Relaxed surfaces of Ba6Ti3CsRu2O18 (P-3m1)

Miller indices refer to the conventional cell with roughly a = 5.7 Å, c = 16.4 Å. A slab's termination, or an adsorbate's site, needn't be the most stable one. Unless it was free, the lattice is the bulk crystal's, which may come from another functional.

A (0001) slab (12 Ba, 2 Cs, 36 O, 4 Ru and 6 Ti atoms, net moment 0.1 μB), relaxed in r2SCAN+rVV10:
60
Lattice="5.74 0 0 0 9.9693 0 0 0 32.6148" pbc="T T F"
Cs 2.87 5.062 8.396
O 0 1.794 10.545
O 1.381 4.21 10.491
O 4.359 4.21 10.491
O 2.87 6.828 10.461
O 1.453 9.138 10.604
O 4.287 9.138 10.604
Ba 2.87 1.77 10.826
Ba 0 6.725 10.867
Ru 0 3.387 11.435
Ru 2.87 8.424 11.424
Ba 2.87 5.087 12.73
Ba 0 0.134 12.777
O 1.595 7.645 12.847
O 4.145 7.645 12.847
O 1.311 2.672 12.86
O 4.429 2.672 12.86
O 0 4.948 12.871
O 2.87 9.93 12.856
Ti 0 3.491 14.165
Ti 2.87 8.454 14.195
Ba 2.87 1.809 14.969
Ba 0 6.78 14.994
O 0 1.74 15.201
O 1.437 4.265 15.191
O 4.303 4.265 15.191
O 2.87 6.74 15.198
O 1.432 9.247 15.185
O 4.308 9.247 15.185
Ti 0 0.172 16.302
Ti 2.87 5.151 16.309
O 1.421 0.925 17.425
O 4.319 0.925 17.425
O 2.87 3.414 17.411
O 1.45 5.906 17.418
O 4.29 5.906 17.418
O 0 8.403 17.417
Ba 0 3.468 17.623
Ba 2.87 8.436 17.642
Ti 2.87 1.804 18.416
Ti 0 6.785 18.444
O 1.315 7.509 19.743
O 4.425 7.509 19.743
Ba 0 0.097 19.836
O 2.87 0.253 19.772
O 1.589 2.535 19.751
O 4.151 2.535 19.751
O 0 5.245 19.762
Ba 2.87 5.11 19.883
Ru 2.87 1.749 21.184
Ru 0 6.78 21.177
Ba 0 3.459 21.742
Ba 2.87 8.423 21.789
O 1.453 1.05 22.019
O 4.287 1.05 22.019
O 0 8.391 22.039
O 2.87 3.364 22.125
O 1.38 5.978 22.133
O 4.36 5.978 22.133
Cs 2.87 5.093 24.217

A (10-10) slab (36 Ba, 6 Cs, 108 O, 12 Ru and 18 Ti atoms), relaxed in r2SCAN+rVV10 with the first 92 atoms held:
180
Lattice="11.5037 0 0 -5.6544 16.2349 0 0 0 32.9813" pbc="T T F"
O 0.027 1.155 13.157
O 5.779 1.155 13.157
Ba 2.904 1.367 13.166
Ba 8.656 1.367 13.166
Ba 2.925 5.511 13.164
Ba 8.677 5.511 13.164
O 0.089 5.796 13.226
O 5.841 5.796 13.226
Ru -2.767 11.408 13.178
Ru 2.985 11.408 13.178
Ti -2.746 14.156 13.181
Ti 3.006 14.156 13.181
O -4.063 12.833 13.924
O -1.446 12.833 13.934
O 1.689 12.833 13.924
O 4.306 12.833 13.934
O 1.344 3.488 14.076
O 4.478 3.488 14.066
O 7.096 3.488 14.076
O 10.23 3.488 14.066
Ti 0.026 2.165 14.819
Ti 5.778 2.165 14.819
Ru 0.048 4.913 14.821
Ru 5.799 4.913 14.821
O -2.808 10.525 14.774
O 2.944 10.525 14.774
Ba 0.108 10.81 14.836
Ba 5.859 10.81 14.836
Ba 0.129 14.954 14.833
Ba 5.881 14.954 14.833
O -2.746 15.166 14.843
O 3.005 15.166 14.843
O 1.432 5.843 15.615
O 7.184 5.843 15.615
O 1.479 1.157 15.659
O 4.339 1.163 15.659
O 7.231 1.157 15.659
O 10.091 1.163 15.659
O -1.309 5.804 15.653
O 4.443 5.804 15.653
O 0.049 3.496 16.324
O 5.801 3.496 16.324
Ti 2.912 0.052 16.487
Ti 8.663 0.052 16.487
Ba 2.911 3.603 16.475
Ba 8.663 3.603 16.475
Cs -2.792 8.169 16.487
Cs 2.96 8.169 16.487
Ba -2.743 12.735 16.499
Ba 3.009 12.735 16.499
O 0.119 12.842 16.65
O 5.871 12.842 16.65
O 1.477 10.534 17.321
O 7.229 10.534 17.321
O -4.17 15.175 17.316
O -1.311 15.181 17.315
O 1.582 15.175 17.316
O 4.441 15.181 17.315
O -1.264 10.495 17.359
O 4.488 10.495 17.359
O 2.915 1.172 18.132
O 8.667 1.172 18.132
Ba 0.04 1.384 18.141
Ba 5.792 1.384 18.141
Ba 0.061 5.528 18.139
Ba 5.813 5.528 18.139
O 2.977 5.813 18.201
O 8.729 5.813 18.201
Ru 0.121 11.425 18.153
Ru 5.873 11.425 18.153
Ti 0.142 14.173 18.156
Ti 5.894 14.173 18.156
O -4.31 12.85 18.909
O -1.175 12.85 18.899
O 1.442 12.85 18.909
O 4.576 12.85 18.899
O 1.614 3.505 19.04
O 7.366 3.505 19.04
O 4.232 3.505 19.05
O 9.984 3.505 19.05
O 0.08 10.542 19.748
O 5.831 10.542 19.748
Ti 2.914 2.182 19.793
Ti 8.666 2.182 19.793
Ru 2.935 4.93 19.796
Ru 8.687 4.93 19.796
Ba -2.756 10.827 19.81
Ba 2.995 10.827 19.81
Ba -2.735 14.971 19.808
Ba 3.017 14.971 19.808
O 0.141 15.183 19.817
O 5.893 15.183 19.817
O 2.869 5.59 7.95
O 8.621 5.59 7.95
Ba -0.028 5.062 8.142
Ba 5.724 5.062 8.142
O 1.614 3.33 9.105
O 4.157 3.307 9.087
O 7.366 3.33 9.104
O 9.909 3.308 9.087
Ru 2.848 4.816 9.571
Ru 8.6 4.815 9.571
Ti 2.922 2.158 10.079
Ti 8.674 2.158 10.079
O 1.4 5.759 10.281
O 7.152 5.758 10.281
O -1.547 5.687 10.465
O 4.205 5.687 10.465
O 1.428 1.092 10.734
O 7.18 1.092 10.735
O 4.34 1.1 10.757
O 10.092 1.1 10.757
O 2.869 3.43 11.386
O 8.621 3.43 11.387
Cs 0.047 8.126 11.374
Cs 5.799 8.126 11.374
Ba 0.026 3.592 11.458
Ba 5.778 3.592 11.458
Ti 0.045 0.139 11.672
Ti 5.797 0.139 11.672
Ba 0.133 12.741 11.686
Ba 5.885 12.741 11.686
O -2.799 12.825 11.752
O 2.952 12.825 11.752
O -1.363 10.589 12.389
O 4.388 10.589 12.389
O -4.278 15.137 12.367
O -1.242 15.123 12.357
O 1.474 15.137 12.367
O 4.51 15.123 12.357
O 1.525 10.499 12.512
O 7.277 10.499 12.512
O -1.378 5.804 20.481
O 1.494 5.758 20.514
O 4.374 5.804 20.481
O 7.246 5.758 20.514
O 1.484 1.196 20.595
O 4.35 1.189 20.593
O 7.236 1.196 20.595
O 10.102 1.189 20.593
O 2.928 3.469 21.33
O 8.679 3.469 21.33
Ba 0.044 3.566 21.311
Ba 5.796 3.566 21.311
Ba 0.134 12.788 21.425
Ba 5.886 12.788 21.425
Ti 0.038 0.094 21.497
Ti 5.79 0.094 21.497
Cs 0.11 8.184 21.479
Cs 5.861 8.184 21.479
O -2.74 12.788 21.667
O 3.012 12.788 21.667
O -4.192 15.218 22.258
O -1.28 15.214 22.258
O 1.56 15.218 22.258
O 4.472 15.214 22.258
O -1.358 10.519 22.484
O 1.617 10.523 22.475
O 4.394 10.519 22.484
O 7.368 10.523 22.475
O 0.039 1.232 22.993
O 5.791 1.232 22.993
Ba 2.917 1.287 22.951
Ba 8.669 1.287 22.951
Ru -2.742 11.496 23.222
Ru 3.009 11.496 23.222
Ti -2.74 14.216 23.265
Ti 3.012 14.216 23.265
O -4.115 12.982 23.918
O -1.369 12.977 23.923
O 1.637 12.982 23.918
O 4.383 12.977 23.923
Ba 0.138 10.955 24.623
Ba 5.889 10.955 24.623
Ba 0.137 15.111 24.558
Ba 5.888 15.111 24.558
O -2.737 15.443 24.593
O 3.014 15.443 24.593
O -2.762 10.738 24.892
O 2.99 10.738 24.892

A (10-11) slab (24 Ba, 4 Cs, 72 O, 8 Ru and 12 Ti atoms, net moment 1.1 μB), relaxed in r2SCAN+rVV10 with the first 63 atoms held:
120
Lattice="5.74 0 0 -2.87 17.0161 0 0 0 35.0077" pbc="T T F"
O 0 0.562 12.476
Ba 2.87 0.769 12.55
Cs 0 7.762 12.946
Ba 2.87 14.754 13.341
O 0 14.961 13.415
Ba 2.87 4.729 13.768
O 0 5.017 13.932
O 1.297 2.521 14.038
O 4.443 2.521 14.038
Ba 0 12.135 14.26
Ti 0 1.025 14.379
O 2.87 12.19 14.44
O -1.47 9.756 14.479
O 1.47 9.756 14.479
O -1.427 16.834 14.87
O 1.427 16.834 14.87
Ru 0 3.654 15.179
Ti 0 15.523 15.324
Ru 2.87 10.376 15.469
O -1.427 14.212 15.777
O 1.427 14.212 15.777
O 0 1.84 16.207
O 1.4 4.274 16.169
O 4.34 4.274 16.169
Ti 2.87 13.005 16.268
Ba 2.87 1.895 16.388
O -1.573 11.509 16.609
O 1.573 11.509 16.609
O 2.87 9.013 16.715
Ba 0 9.301 16.879
O 0 16.085 17.232
Ba 2.87 16.292 17.306
Cs 2.87 6.268 17.702
Ba 0 13.261 18.097
O 2.87 13.468 18.171
Ba 0 3.236 18.524
O 2.87 3.524 18.688
O 1.573 1.028 18.794
O 4.167 1.028 18.794
Ba 2.87 10.642 19.016
Ti 0 16.548 19.135
O 1.4 8.263 19.235
O 4.34 8.263 19.235
O 0 10.697 19.196
O -1.443 15.34 19.626
O 1.443 15.34 19.626
Ru 2.87 2.161 19.934
Ti 2.87 14.03 20.079
Ru 0 8.883 20.224
O -1.443 12.719 20.533
O 1.443 12.719 20.533
O 1.47 2.781 20.924
O 4.27 2.781 20.924
O 2.87 0.347 20.963
Ti 0 11.512 21.024
Ba 0 0.402 21.143
O -1.297 10.016 21.365
O 1.297 10.016 21.365
O 0 7.52 21.471
Ba 2.87 7.808 21.635
O 2.87 14.592 21.988
Ba 0 14.798 22.062
Cs 0 4.775 22.457
Cs 2.87 9.345 8.291
O 2.87 16.189 8.832
Ba 0 16.263 8.822
O 2.87 6.535 8.94
Ba 0 5.912 9.036
O 1.579 3.938 9.264
O 4.161 3.938 9.264
O -1.436 11.263 9.642
O 1.436 11.263 9.642
O 0 13.753 9.62
Ba 2.87 13.621 9.669
Ti 2.87 2.62 9.828
O 1.494 1.254 10.046
O 4.246 1.254 10.046
Ru 2.87 5.218 10.243
Ti 0 0.017 10.421
Ru 0 11.884 10.579
O -1.409 15.69 11.068
O 1.409 15.69 11.068
O 1.462 5.845 11.271
O 4.278 5.845 11.271
O 2.87 3.345 11.494
Ti 0 14.505 11.538
Ba 0 3.353 11.635
O 0 10.516 11.834
O -1.301 12.973 11.795
O 1.301 12.973 11.795
Ba 2.87 10.788 12.143
Ba 2.87 11.854 22.789
O 0 11.953 22.881
Ba 2.87 1.798 23.293
O 0 2.025 23.555
O -1.588 16.583 23.593
O 1.588 16.583 23.593
Ba 0 9.203 23.758
O 2.87 9.24 23.868
Ti 2.87 15.062 23.868
O 1.467 6.733 24.098
O 4.272 6.733 24.098
O -1.452 13.869 24.325
O 1.452 13.869 24.325
Ru 0 0.673 24.831
Ti 0 12.535 24.978
Ru 2.87 7.324 25.143
O -1.491 11.3 25.342
O 1.491 11.3 25.342
Ti 2.87 9.948 25.524
O 1.451 1.218 25.671
O 4.289 1.218 25.671
O 2.87 15.797 25.778
Ba 0 15.925 25.753
O 1.588 8.601 26.084
O 4.152 8.601 26.084
O 2.87 6.075 26.434
Ba 0 6.557 26.37
Ba 2.87 13.289 26.59
O 0 13.364 26.565

A (10-12) slab (36 Ba, 6 Cs, 108 O, 12 Ru and 18 Ti atoms), relaxed in r2SCAN+rVV10:
180
Lattice="11.5037 0 0 0.0737 19.0114 0 0 0 29.4752" pbc="T T F"
O 1.569 6.042 8.241
O 4.42 6.038 8.236
O 7.321 6.043 8.241
O 10.172 6.037 8.236
O 3.001 10.949 8.636
O 8.754 10.949 8.637
Ba 0.123 11.022 8.641
Ba 5.874 11.022 8.64
Ba 2.997 8.276 8.778
Ba 8.749 8.275 8.778
O 0.12 8.417 8.783
O 5.871 8.418 8.783
Ru 0.117 6.352 9.19
Ru 5.868 6.353 9.19
O 0.117 4.703 10.064
O 5.868 4.704 10.065
O 1.421 15.398 10.279
O 4.598 15.401 10.266
O 7.173 15.399 10.278
O 10.35 15.4 10.266
Cs 0.111 1.899 10.419
Cs 5.863 1.9 10.419
Ba 2.993 4.892 10.42
Ba 8.744 4.892 10.42
Ti 3 11.347 10.375
Ti 8.752 11.347 10.375
O 1.506 12.617 10.353
O 4.497 12.618 10.357
O 7.258 12.618 10.352
O 10.248 12.618 10.357
Ti 0.125 13.982 10.51
Ti 5.877 13.982 10.509
Ba 3.011 17.376 10.48
Ba 8.763 17.376 10.48
O 0.138 17.972 10.552
O 5.89 17.973 10.553
O 1.403 7.09 10.681
O 4.593 7.088 10.679
O 7.155 7.09 10.682
O 10.345 7.087 10.679
O 1.546 9.892 10.7
O 4.451 9.891 10.702
O 7.298 9.892 10.701
O 10.202 9.891 10.702
Ti 0.124 8.621 10.835
Ti 5.876 8.621 10.836
Ru 0.136 16.411 11.52
Ru 5.887 16.412 11.52
O 0.129 14.272 12.294
O 5.881 14.273 12.294
O 1.619 3.234 12.355
O 4.364 3.238 12.356
O 7.371 3.236 12.356
O 10.116 3.237 12.356
Ba 3.003 14.271 12.416
Ba 8.755 14.271 12.416
O 2.999 11.408 12.574
O 8.75 11.408 12.573
Ba 2.998 8.419 12.665
Ba 8.75 8.418 12.664
Ba 0.124 11.458 12.69
Ba 5.875 11.461 12.69
O 1.546 16.775 12.656
O 4.47 16.758 12.651
O 7.298 16.775 12.655
O 10.222 16.759 12.651
Ba 0.119 5.611 12.803
Ba 5.87 5.613 12.803
O 0.122 8.546 12.766
O 5.873 8.545 12.766
O 2.993 5.613 12.983
O 8.746 5.614 12.983
Ru 2.992 3.642 13.538
Ru 8.745 3.642 13.538
Ti 2.996 11.362 14.43
Ti 8.753 11.362 14.43
O 2.988 2.056 14.49
O 8.74 2.056 14.49
Ba 0.115 2.243 14.62
Ba 5.867 2.244 14.619
O 1.553 10.041 14.635
O 4.445 10.038 14.634
O 7.302 10.039 14.635
O 10.194 10.04 14.634
O 1.679 12.873 14.558
O 4.323 12.871 14.56
O 7.431 12.873 14.559
O 10.074 12.87 14.559
Ti 0.121 8.653 14.737
Ti 5.873 8.662 14.738
Cs 3.034 18.163 14.738
Cs 8.786 18.163 14.738
O 1.549 7.277 14.841
O 4.441 7.274 14.841
O 7.304 7.275 14.841
O 10.195 7.276 14.841
O 1.672 4.444 14.915
O 4.315 4.442 14.917
O 7.424 4.445 14.917
O 10.067 4.442 14.916
Ba 0.127 15.071 14.856
Ba 5.879 15.072 14.855
Ti 2.998 5.953 15.045
Ti 8.744 5.953 15.046
O 3.006 15.26 14.985
O 8.758 15.26 14.985
Ru 3.002 13.674 15.937
Ru 8.753 13.674 15.937
O 3.001 11.702 16.492
O 8.752 11.702 16.492
O 0.121 8.77 16.709
O 5.872 8.769 16.709
Ba 0.124 11.702 16.672
Ba 5.875 11.705 16.672
O 4.449 0.541 16.82
O 10.2 0.541 16.82
O 1.524 0.557 16.824
O 7.276 0.557 16.825
Ba 0.119 5.855 16.785
Ba 5.87 5.857 16.786
Ba 2.996 8.897 16.811
Ba 8.748 8.897 16.811
O 2.995 5.908 16.902
O 8.748 5.907 16.902
Ba 2.991 3.045 17.059
Ba 8.743 3.045 17.059
O 1.63 14.077 17.119
O 4.375 14.081 17.12
O 7.381 14.079 17.119
O 10.127 14.08 17.119
O 0.114 3.043 17.182
O 5.866 3.043 17.181
Ru 0.107 0.904 17.956
Ru 5.859 0.904 17.956
Ti 0.118 8.694 18.639
Ti 5.87 8.695 18.64
O 1.543 7.424 18.773
O 4.448 7.424 18.775
O 7.295 7.424 18.773
O 10.2 7.423 18.775
O 1.401 10.227 18.796
O 4.591 10.226 18.794
O 7.153 10.228 18.796
O 10.343 10.225 18.793
O 0.178 18.354 18.922
O 5.929 18.355 18.923
Ti 0.117 3.334 18.966
Ti 5.869 3.334 18.965
Ba 3.057 18.951 18.995
Ba 8.808 18.951 18.995
O 1.497 4.697 19.119
O 4.488 4.698 19.122
O 7.249 4.697 19.118
O 10.24 4.697 19.123
Ti 2.994 5.968 19.1
Ti 8.746 5.968 19.1
Ba 3.001 12.423 19.055
Ba 8.754 12.423 19.055
Cs 0.131 15.415 19.056
Cs 5.883 15.416 19.057
O 1.396 1.915 19.209
O 4.573 1.917 19.197
O 7.148 1.915 19.209
O 10.325 1.916 19.197
O 0.126 12.611 19.41
O 5.877 12.612 19.411
Ru 0.126 10.962 20.285
Ru 5.877 10.963 20.285
O 0.123 8.898 20.692
O 5.875 8.899 20.692
Ba 2.997 9.04 20.697
Ba 8.749 9.04 20.697
Ba 0.12 6.294 20.835
Ba 5.871 6.293 20.835
O 2.993 6.366 20.839
O 8.744 6.367 20.839
O 1.574 11.277 21.239
O 4.425 11.274 21.234
O 7.326 11.278 21.239
O 10.177 11.273 21.234

A (21-31) slab (36 Ba, 6 Cs, 108 O, 12 Ru and 18 Ti atoms, net moment 2 μB), relaxed in r2SCAN+rVV10 with the first 76 atoms held:
180
Lattice="15.2045 0 0 -5.3616 16.3339 0 0 0 29.2592" pbc="T T F"
O 1.711 14.57 12.328
O 9.326 14.571 12.317
Ba 1.101 2.909 12.52
O 2.815 5.129 12.496
O 10.365 5.124 12.541
Ti 7.692 13.537 12.524
O 8.806 2.789 12.625
O 6.205 12.19 12.643
O -3.141 9.812 12.773
Ba 4.415 10.139 12.756
O -1.605 12.17 12.823
O 5.453 0.41 12.881
Ba 13.05 0.629 12.899
Cs 1.138 7.442 13.064
Ba 4.431 14.256 13.23
O -3.177 14.474 13.247
O 3.881 2.714 13.306
Ba 13.066 4.745 13.373
O 5.418 5.073 13.356
O 11.276 2.694 13.485
O 8.675 12.095 13.504
Ti 9.789 1.348 13.605
O -0.539 9.756 13.633
O 7.116 9.761 13.588
Ba 1.175 11.976 13.609
O 0.565 0.315 13.801
O 8.155 0.314 13.812
Ru 9.805 4.077 13.925
Ti 1.175 15.506 14
Ru -2.093 10.601 14.074
O -0.443 14.364 14.187
O 7.146 14.363 14.198
Ba 6.537 2.702 14.39
O 0.596 4.917 14.412
O 8.25 4.922 14.366
Ti -2.077 13.33 14.394
O 14.241 2.582 14.495
O -3.564 11.983 14.514
O 2.294 9.605 14.643
Ba 9.851 9.932 14.626
O 3.83 11.963 14.693
O 10.889 0.203 14.752
Ba 3.281 0.422 14.769
Cs 6.574 7.235 14.935
Ba 9.867 14.049 15.1
O 2.259 14.267 15.118
O 9.317 2.507 15.176
Ba 3.297 4.538 15.243
O 10.853 4.866 15.226
O 1.507 2.487 15.356
O -1.094 11.888 15.374
Ti 0.02 1.141 15.475
O 4.897 9.549 15.503
O -2.653 9.554 15.458
Ba 6.61 11.769 15.479
O 6.001 0.108 15.672
O 13.591 0.107 15.682
Ru 0.036 3.87 15.796
Ru 3.342 10.394 15.944
Ti 6.61 15.299 15.87
O -2.623 14.156 16.068
O 4.992 14.157 16.058
O -1.519 4.715 16.237
Ba 11.972 2.495 16.261
O 6.031 4.71 16.282
Ti 3.358 13.123 16.265
O 4.472 2.375 16.366
O 1.871 11.776 16.384
O 7.73 9.398 16.513
Ba 0.081 9.725 16.496
Ba 8.716 0.215 16.64
O 9.266 11.756 16.564
O -4.242 16.33 16.622
Cs 12.009 7.028 16.805
Ba 0.097 13.842 16.971
O 7.694 14.06 16.988
O 14.837 0.724 8.478
O -0.405 5.63 8.816
O 0.751 9.781 8.878
O 6.136 14.697 8.918
O 13.13 3.275 9.037
O 3.691 10.423 9.202
Ba 2.144 1.024 9.301
Cs 5.619 7.882 9.293
Ba 8.795 14.83 9.535
Ti 14.212 1.801 9.742
O 0.449 3.082 9.703
Ru 2.269 9.526 9.712
O 2.722 7.814 9.829
Ba 2.152 5.22 9.893
Ru -1.1 4.572 10.021
Ba 5.562 12.373 9.963
O 12.368 0.693 10.093
O 4.847 0.553 10.214
O 3.617 14.825 10.231
Ti 5.675 15.734 10.261
O 0.729 12.842 10.398
O -3.763 14.752 10.532
O 12.579 5.446 10.552
O 3.354 2.988 10.704
O 4.962 5.409 10.657
Ba 11.136 3.082 10.802
O 6.457 10.026 10.918
O 8.141 12.463 10.896
Ti 2.319 13.592 10.86
Ba -0.706 10.573 11.002
O -0.005 0.642 11.086
Ba 7.543 0.773 11.149
Cs 10.941 7.69 11.206
O 1.799 9.871 11.428
Ba -1.09 14.61 11.4
O 13.594 2.956 11.467
O -0.107 5.125 11.469
O 6.51 14.691 11.515
Ti 4.391 1.588 11.622
O 5.923 2.889 11.607
O 3.325 12.347 11.618
Ba 7.45 4.977 11.831
O 9.256 9.948 11.807
O 2.689 0.552 11.928
O 10.179 0.566 11.857
Ba 10.798 12.247 11.897
Ru 4.38 4.248 12.031
Ru 7.658 10.798 12.149
Ti -4.252 15.74 12.052
O -0.406 2.302 17.122
Ba 8.729 4.313 17.079
O 6.893 2.274 17.238
O 1.066 4.652 17.203
O 4.288 11.674 17.293
Ti 5.298 0.951 17.385
O 2.862 9.291 17.426
Ba -3.282 11.482 17.369
O 6.098 16.269 17.368
O 10.312 9.296 17.484
Ti -3.177 14.918 17.608
O -1.655 16.281 17.566
Ru 5.523 3.683 17.748
Ru 8.764 10.283 17.82
Ba 2.291 2.301 17.94
O 3.908 4.48 17.995
O 2.84 13.931 18.043
O 10.454 14.094 17.958
Ba 5.725 9.549 18.123
O 7.242 11.624 18.224
O -0.478 11.67 18.226
O 9.605 2.071 18.437
Ti 8.655 12.979 18.362
O 1.141 16.139 18.449
Ba 13.866 0.026 18.461
O 11.119 4.928 18.635
O -2.019 9.148 18.574
Ba -1.183 4.361 18.749
Cs 2.273 6.798 18.741
O -2.105 13.789 18.828
O 4.967 2.073 18.916
O 12.595 2.375 18.942
O 6.71 4.341 18.935
Ba 2.07 11.22 19.092
O 9.768 11.504 19.081
Ba 5.536 14.363 19.07
O 0.437 9.068 19.223
O 8.171 9.269 19.249
Ti 1.875 14.784 19.413
Ti 10.996 1.9 19.622
O 8.068 14.014 19.638
Ti -1.019 12.497 19.691
Ba 7.442 1.886 19.926
O 0.593 13.539 19.936
Ba 10.669 9.269 20.12
Ru -1.092 9.645 20.093
O -2.364 11.124 20.104
O 11.225 0.316 20.257
Ru 11.015 5.039 20.43
O 2.938 15.56 20.499
O 10.083 6.457 20.799
O -0.031 11.066 20.75
O 10.362 3.387 20.862
O 12.691 5.208 20.898
O -1.54 8.583 21.311
